Relaxed surfaces of Ag2ZnSiO4 (Pc)

Miller indices refer to the conventional cell with roughly a = 5.4 Å, b = 5.5 Å, c = 8.8 Å, beta = 127.6°. A slab's termination, or an adsorbate's site, needn't be the most stable one. Unless it was free, the lattice is the bulk crystal's, which may come from another functional.

A (010) slab with O added as an adsorbate (Ag8O17Si4Zn4, net moment 2 μB), relaxed in r2SCAN with the first 20 atoms held:
33
Lattice="5.4667 0 0 -0.1249 6.9603 0 0 0 23.6366" pbc="T T F"
O 2.238 6.533 5.948
O 1.929 3.838 6.219
Ag 0.046 6.958 6.335
Ag 2.6 1.691 6.436
Zn 0.105 3.65 6.62
O 4.305 5.012 6.604
Si 2.682 5.207 6.747
O 4.994 1.991 7.345
O 2.27 5.346 8.348
Si 5.428 1.691 8.908
O 1.561 1.428 9.025
Ag -0.075 5.23 9.083
O 4.62 0.37 9.425
Ag 2.715 3.363 9.429
Zn 2.591 6.907 9.447
O 5.032 3.024 9.784
O 2.237 6.504 11.353
Zn 5.387 3.426 11.689
O 1.824 3.851 11.711
Ag -0.081 6.843 11.708
Ag 2.776 1.742 12.072
O 4.215 4.897 12.238
Si 2.603 5.175 12.252
O -0.009 1.86 12.779
O 2.068 5.487 13.786
Si 0.386 1.752 14.368
O 2.038 1.548 14.577
Ag 0.062 5.272 14.819
O 5.064 0.436 14.924
Zn 3.03 6.888 14.886
O 5.372 3.111 15.126
Ag 3.011 3.5 15.068
O 3.693 5.259 15.883

A (010) slab with O added as an adsorbate (Ag8O17Si4Zn4, net moment 0.6 μB), relaxed in r2SCAN with the first 20 atoms held:
33
Lattice="5.4667 0 0 -0.1249 6.9603 0 0 0 23.6366" pbc="T T F"
O 2.238 6.533 5.948
O 1.929 3.838 6.219
Ag 0.046 6.958 6.335
Ag 2.6 1.691 6.436
Zn 0.105 3.65 6.62
O 4.305 5.012 6.604
Si 2.682 5.207 6.747
O 4.994 1.991 7.345
O 2.27 5.346 8.348
Si 5.428 1.691 8.908
O 1.561 1.428 9.025
Ag -0.075 5.23 9.083
O 4.62 0.37 9.425
Ag 2.715 3.363 9.429
Zn 2.591 6.907 9.447
O 5.032 3.024 9.784
O 2.237 6.504 11.353
Zn 5.387 3.426 11.689
O 1.824 3.851 11.711
Ag -0.081 6.843 11.708
O 4.268 4.93 11.833
Ag 2.5 1.703 12.092
Si 2.704 5.157 12.15
O 4.797 1.875 12.728
O 2.586 5.459 13.763
Si 4.832 1.88 14.386
O 0.939 1.682 14.808
Ag 4.46 5.468 14.779
Zn 1.969 0.076 14.904
O 3.935 0.594 14.944
O 4.181 3.272 14.937
Ag 1.796 3.759 15.137
O 0.777 5.591 15.688

A (010) slab with O added as an adsorbate (Ag8O17Si4Zn4), relaxed in r2SCAN with the first 20 atoms held:
33
Lattice="5.4667 0 0 -0.1249 6.9603 0 0 0 23.6366" pbc="T T F"
O 2.238 6.533 5.948
O 1.929 3.838 6.219
Ag 0.046 6.958 6.335
Ag 2.6 1.691 6.436
Zn 0.105 3.65 6.62
O 4.305 5.012 6.604
Si 2.682 5.207 6.747
O 4.994 1.991 7.345
O 2.27 5.346 8.348
Si 5.428 1.691 8.908
O 1.561 1.428 9.025
Ag -0.075 5.23 9.083
O 4.62 0.37 9.425
Ag 2.715 3.363 9.429
Zn 2.591 6.907 9.447
O 5.032 3.024 9.784
O 2.237 6.504 11.353
Zn 5.387 3.426 11.689
O 1.824 3.851 11.711
Ag -0.081 6.843 11.708
Ag 2.697 1.753 11.964
O 4.234 4.904 12.128
Si 2.634 5.177 12.235
O 4.958 1.914 12.846
O 2.225 5.51 13.811
O 1.722 1.415 14.18
Si 0.128 1.389 14.26
Ag -0.006 4.698 14.607
O 4.832 6.899 14.628
Zn 3.096 0.26 14.651
Ag 2.764 3.749 14.855
O 5.221 2.491 15.475
O 3.775 2.169 15.753

A (010) slab with O added as an adsorbate (Ag8O17Si4Zn4), relaxed in r2SCAN with the first 20 atoms held:
33
Lattice="5.4667 0 0 -0.1249 6.9603 0 0 0 23.6366" pbc="T T F"
O 2.238 6.533 5.948
O 1.929 3.838 6.219
Ag 0.046 6.958 6.335
Ag 2.6 1.691 6.436
Zn 0.105 3.65 6.62
O 4.305 5.012 6.604
Si 2.682 5.207 6.747
O 4.994 1.991 7.345
O 2.27 5.346 8.348
Si 5.428 1.691 8.908
O 1.561 1.428 9.025
Ag -0.075 5.23 9.083
O 4.62 0.37 9.425
Ag 2.715 3.363 9.429
Zn 2.591 6.907 9.447
O 5.032 3.024 9.784
O 2.237 6.504 11.353
Zn 5.387 3.426 11.689
O 1.824 3.851 11.711
Ag -0.081 6.843 11.708
Ag 2.591 1.732 11.972
O 4.245 4.918 11.997
Si 2.663 5.164 12.22
O 4.926 1.884 12.801
O 2.306 5.461 13.786
Si 5.409 1.77 14.352
Zn 2.766 0.183 14.494
O 1.531 1.579 14.528
O 4.961 3.245 15.001
O 4.532 0.606 15.08
Ag 2.663 3.62 15.23
Ag 5.357 5.758 15.553
O 0.447 3.81 16.009

A (010) slab with O added as an adsorbate (Ag8O17Si4Zn4), relaxed in r2SCAN with the first 20 atoms held:
33
Lattice="5.4667 0 0 -0.1249 6.9603 0 0 0 23.6366" pbc="T T F"
O 2.238 6.533 5.948
O 1.929 3.838 6.219
Ag 0.046 6.958 6.335
Ag 2.6 1.691 6.436
Zn 0.105 3.65 6.62
O 4.305 5.012 6.604
Si 2.682 5.207 6.747
O 4.994 1.991 7.345
O 2.27 5.346 8.348
Si 5.428 1.691 8.908
O 1.561 1.428 9.025
Ag -0.075 5.23 9.083
O 4.62 0.37 9.425
Ag 2.715 3.363 9.429
Zn 2.591 6.907 9.447
O 5.032 3.024 9.784
O 2.237 6.504 11.353
Zn 5.387 3.426 11.689
O 1.824 3.851 11.711
Ag -0.081 6.843 11.708
Ag 2.408 1.671 12.046
O 4.245 4.923 12.056
Si 2.653 5.155 12.212
O 4.634 1.857 12.715
O 2.322 5.392 13.837
O 1.101 2.577 13.871
Si 5.057 1.929 14.343
Zn 2.098 0.24 14.466
Ag 2.711 3.331 14.719
Ag 5.08 5.465 14.853
O 0.274 0.526 14.961
O 3.443 1.45 14.995
O 4.688 3.435 15.099

A (010) slab with OH added as an adsorbate (Ag8HO17Si4Zn4, net moment 1 μB), relaxed in r2SCAN with the first 20 atoms held:
34
Lattice="5.4667 0 0 -0.1249 6.9603 0 0 0 23.6366" pbc="T T F"
O 2.238 6.533 5.948
O 1.929 3.838 6.219
Ag 0.046 6.958 6.335
Ag 2.6 1.691 6.436
Zn 0.105 3.65 6.62
O 4.305 5.012 6.604
Si 2.682 5.207 6.747
O 4.994 1.991 7.345
O 2.27 5.346 8.348
Si 5.428 1.691 8.908
O 1.561 1.428 9.025
Ag -0.075 5.23 9.083
O 4.62 0.37 9.425
Ag 2.715 3.363 9.429
Zn 2.591 6.907 9.447
O 5.032 3.024 9.784
O 2.237 6.504 11.353
Zn 5.387 3.426 11.689
O 1.824 3.851 11.711
Ag -0.081 6.843 11.708
O 4.265 4.927 11.886
Ag 2.507 1.702 12.127
Si 2.692 5.163 12.171
O 4.81 1.873 12.74
O 2.515 5.444 13.77
Si 4.924 1.827 14.392
O 1.037 1.57 14.743
Ag 4.57 5.392 14.808
Zn 2.146 0.042 14.89
O 4.046 0.565 14.98
O 4.39 3.227 15.023
Ag 2.023 3.525 14.978
O 0.992 5.651 15.932
H 0.715 5.875 16.826

A (010) slab with OH added as an adsorbate (Ag8HO17Si4Zn4, net moment 1 μB), relaxed in r2SCAN with the first 20 atoms held:
34
Lattice="5.4667 0 0 -0.1249 6.9603 0 0 0 23.6366" pbc="T T F"
O 2.238 6.533 5.948
O 1.929 3.838 6.219
Ag 0.046 6.958 6.335
Ag 2.6 1.691 6.436
Zn 0.105 3.65 6.62
O 4.305 5.012 6.604
Si 2.682 5.207 6.747
O 4.994 1.991 7.345
O 2.27 5.346 8.348
Si 5.428 1.691 8.908
O 1.561 1.428 9.025
Ag -0.075 5.23 9.083
O 4.62 0.37 9.425
Ag 2.715 3.363 9.429
Zn 2.591 6.907 9.447
O 5.032 3.024 9.784
O 2.237 6.504 11.353
Zn 5.387 3.426 11.689
O 1.824 3.851 11.711
Ag -0.081 6.843 11.708
O 4.237 4.91 12.136
Ag 2.658 1.715 12.22
Si 2.632 5.176 12.228
O 5.028 1.879 12.831
O 2.153 5.462 13.759
Si 5.405 1.698 14.429
O 1.571 1.592 14.591
Ag 2.842 3.61 14.788
Zn 2.653 0.006 14.99
O 4.604 0.353 14.963
Ag 5.227 5.188 15.106
O 4.885 3.022 15.257
O 1.603 5.824 16.286
H 1.336 6.206 17.128

A (010) slab with OH added as an adsorbate (Ag8HO17Si4Zn4, net moment 1 μB), relaxed in r2SCAN with the first 20 atoms held:
34
Lattice="5.4667 0 0 -0.1249 6.9603 0 0 0 23.6366" pbc="T T F"
O 2.238 6.533 5.948
O 1.929 3.838 6.219
Ag 0.046 6.958 6.335
Ag 2.6 1.691 6.436
Zn 0.105 3.65 6.62
O 4.305 5.012 6.604
Si 2.682 5.207 6.747
O 4.994 1.991 7.345
O 2.27 5.346 8.348
Si 5.428 1.691 8.908
O 1.561 1.428 9.025
Ag -0.075 5.23 9.083
O 4.62 0.37 9.425
Ag 2.715 3.363 9.429
Zn 2.591 6.907 9.447
O 5.032 3.024 9.784
O 2.237 6.504 11.353
Zn 5.387 3.426 11.689
O 1.824 3.851 11.711
Ag -0.081 6.843 11.708
Ag 2.586 1.715 12.045
O 4.245 4.914 12.018
Si 2.665 5.18 12.218
O 4.897 1.847 12.734
O 2.257 5.466 13.774
Si 4.976 1.744 14.383
Ag 2.047 3.526 14.607
O 1.111 1.649 14.804
Zn 2.346 0.079 14.991
O 4.201 0.456 14.954
O 4.268 3.115 14.96
Ag 5.283 4.844 15.394
O 1.107 6.181 16.339
H 0.524 6.873 16.673
